Relaxed structures: R-3m SmSI(0001) on F-43m GaAs(110)

5 cells of SmSI(0001) on 4 of GaAs(110), with [10-10] along [1-10]; the film is strained by +1.2% and −0.8% in the plane and +0.1% along its normal. The learned potential PET-MAD placed the film on the substrate, for up to three pairs of terminations. DFT then relaxed up to 6 Å on each side of the interface, with the rest of the substrate held and the rest of the film rigid, and the same atoms of each slab alone.

The interface (48 As, 48 Ga, 20 I, 20 S and 20 Sm atoms), relaxed in r2SCAN+rVV10:
156
Lattice="-7.9899 0 0 -3.9949 -11.2994 0 0 0 57.6" pbc="T T F"
As -7.998 -10.071 6.874
As -4.003 -10.071 6.874
As -7.998 -4.421 6.874
As -4.003 -4.421 6.874
Ga -9.995 -8.879 7.543
Ga -6 -8.879 7.543
Ga -6 -3.229 7.543
Ga -2.005 -3.229 7.543
Ga -7.991 -11.285 9.028
Ga -3.996 -11.285 9.028
Ga -7.991 -5.635 9.028
Ga -3.996 -5.635 9.028
As -9.99 -7.053 9.128
As -5.995 -7.053 9.128
As -5.995 -1.403 9.128
As -2 -1.403 9.128
As -7.991 -9.912 11.094
As -3.996 -9.912 11.094
Ga -9.988 -8.489 11.125
Ga -5.992 -8.489 11.125
As -7.991 -4.263 11.094
As -3.996 -4.263 11.094
Ga -5.992 -2.839 11.125
Ga -1.998 -2.839 11.125
As -9.987 -7.062 13.107
As -5.992 -7.062 13.107
Ga -7.99 -5.65 13.107
Ga -3.995 -5.65 13.107
As -5.992 -1.412 13.107
As -1.998 -1.412 13.107
Ga -3.995 0 13.107
Ga 0 0 13.107
As -7.99 -9.887 15.104
As -3.995 -9.887 15.104
Ga -9.987 -8.475 15.104
Ga -5.992 -8.475 15.104
As -7.99 -4.237 15.104
As -3.995 -4.237 15.104
Ga -5.992 -2.825 15.104
Ga -1.998 -2.825 15.104
As -9.987 -7.062 17.102
As -5.992 -7.062 17.102
Ga -7.99 -5.65 17.102
Ga -3.995 -5.65 17.102
As -5.992 -1.412 17.102
As -1.998 -1.412 17.102
Ga -3.995 0 17.102
Ga 0 0 17.102
As -7.99 -9.887 19.099
As -3.995 -9.887 19.099
Ga -9.987 -8.475 19.099
Ga -5.992 -8.475 19.099
As -7.99 -4.237 19.099
As -3.995 -4.237 19.099
Ga -5.992 -2.825 19.099
Ga -1.998 -2.825 19.099
As -9.987 -7.062 21.097
As -5.992 -7.062 21.097
Ga -7.99 -5.65 21.097
Ga -3.995 -5.65 21.097
As -5.992 -1.412 21.097
As -1.998 -1.412 21.097
Ga -3.995 0 21.097
Ga 0 0 21.097
As -7.99 -9.887 23.094
As -3.995 -9.887 23.094
Ga -9.987 -8.475 23.094
Ga -5.992 -8.475 23.094
As -7.99 -4.237 23.094
As -3.995 -4.237 23.094
Ga -5.992 -2.825 23.094
Ga -1.998 -2.825 23.094
As -9.988 -7.083 25.111
As -5.991 -7.083 25.11
Ga -7.99 -5.663 25.075
Ga -3.994 -5.661 25.075
As -5.991 -1.432 25.11
As -1.999 -1.433 25.111
Ga -7.99 -0.015 25.073
Ga -3.995 -0.008 25.078
As -7.989 -9.867 27.078
As -3.994 -9.885 27.078
As -7.989 -4.224 27.074
As -3.994 -4.23 27.081
Ga -9.993 -8.454 27.168
Ga -5.984 -8.454 27.167
Ga -5.989 -2.804 27.166
Ga -1.999 -2.804 27.169
Ga -7.988 -6.05 28.651
Ga -3.995 -6.05 28.669
Ga -7.989 -0.41 28.661
Ga -3.993 -0.387 28.663
As -9.983 -7.244 29.318
As -5.993 -7.248 29.318
As -5.981 -1.595 29.315
As -2.006 -1.596 29.32
I -7.977 -10.839 32.458
I -3.977 -8.633 32.505
I -7.974 -6.303 32.528
I -3.981 -4.101 32.451
I -7.974 -1.826 32.557
Sm -5.301 -10.859 34.499
Sm -9.308 -8.598 34.492
Sm -5.305 -6.344 34.489
Sm -9.304 -4.075 34.503
Sm -5.313 -1.825 34.486
S -10.644 -10.861 35.248
S -6.665 -8.601 35.241
S -2.667 -6.339 35.244
S -6.651 -4.084 35.25
S -2.678 -1.816 35.24
S -5.281 -10.86 37.304
S -9.276 -8.6 37.304
S -5.281 -6.34 37.304
S -9.276 -4.08 37.304
S -5.281 -1.821 37.304
Sm -10.623 -10.86 38.062
Sm -6.628 -8.6 38.062
Sm -2.633 -6.34 38.062
Sm -6.628 -4.08 38.062
Sm -2.633 -1.82 38.062
I -7.951 -10.86 40.067
I -3.956 -8.6 40.067
I -7.951 -6.34 40.067
I -3.956 -4.08 40.067
I -7.951 -1.82 40.067
I -5.312 -10.863 43.398
I -9.307 -8.603 43.398
I -5.312 -6.343 43.398
I -9.307 -4.083 43.398
I -5.312 -1.823 43.398
Sm -10.631 -10.861 45.401
Sm -6.636 -8.601 45.401
Sm -2.641 -6.341 45.401
Sm -6.636 -4.081 45.401
Sm -2.641 -1.822 45.401
S -7.984 -10.861 46.16
S -3.989 -8.601 46.16
S -7.984 -6.341 46.16
S -3.989 -4.081 46.16
S -7.984 -1.821 46.16
S -10.597 -10.858 48.168
S -6.602 -8.598 48.168
S -2.607 -6.338 48.168
S -6.602 -4.079 48.168
S -2.607 -1.819 48.168
Sm -7.951 -10.858 48.882
Sm -3.956 -8.598 48.882
Sm -7.951 -6.338 48.882
Sm -3.956 -4.078 48.882
Sm -7.951 -1.819 48.882
I -5.276 -10.857 50.822
I -9.271 -8.597 50.822
I -5.276 -6.337 50.822
I -9.271 -4.077 50.822
I -5.276 -1.818 50.822

The strained slab of R-3m SmSI(0001) alone (20 I, 20 S and 20 Sm atoms), relaxed in r2SCAN+rVV10:
60
Lattice="-7.9899 0 0 -3.9949 -11.2994 0 0 0 32" pbc="T T F"
I -7.976 -10.858 6.761
I -3.981 -8.598 6.761
I -7.976 -6.339 6.761
I -3.981 -4.079 6.761
I -7.976 -1.819 6.761
Sm -5.305 -10.858 8.757
Sm -9.3 -8.598 8.757
Sm -5.305 -6.339 8.757
Sm -9.3 -4.079 8.757
Sm -5.305 -1.819 8.757
S -10.652 -10.858 9.512
S -6.657 -8.598 9.512
S -2.662 -6.339 9.511
S -6.657 -4.079 9.512
S -2.662 -1.819 9.511
S -5.276 -10.858 11.575
S -9.271 -8.598 11.575
S -5.276 -6.338 11.575
S -9.271 -4.079 11.575
S -5.276 -1.819 11.575
Sm -10.618 -10.858 12.334
Sm -6.623 -8.598 12.334
Sm -2.628 -6.338 12.334
Sm -6.623 -4.078 12.334
Sm -2.628 -1.818 12.334
I -7.946 -10.858 14.338
I -3.951 -8.598 14.338
I -7.946 -6.338 14.338
I -3.951 -4.078 14.338
I -7.946 -1.819 14.338
I -5.307 -10.861 17.669
I -9.302 -8.601 17.669
I -5.307 -6.341 17.669
I -9.302 -4.081 17.669
I -5.307 -1.821 17.669
Sm -10.626 -10.859 19.672
Sm -6.631 -8.599 19.672
Sm -2.636 -6.34 19.672
Sm -6.631 -4.08 19.672
Sm -2.636 -1.82 19.672
S -7.979 -10.859 20.431
S -3.984 -8.599 20.431
S -7.979 -6.339 20.431
S -3.984 -4.08 20.431
S -7.979 -1.82 20.431
S -10.592 -10.856 22.439
S -6.597 -8.597 22.439
S -2.602 -6.337 22.439
S -6.597 -4.077 22.439
S -2.602 -1.817 22.439
Sm -7.946 -10.856 23.154
Sm -3.951 -8.596 23.154
Sm -7.946 -6.336 23.154
Sm -3.951 -4.077 23.154
Sm -7.946 -1.817 23.154
I -5.271 -10.855 25.093
I -9.266 -8.595 25.093
I -5.271 -6.336 25.093
I -9.266 -4.076 25.093
I -5.271 -1.816 25.093
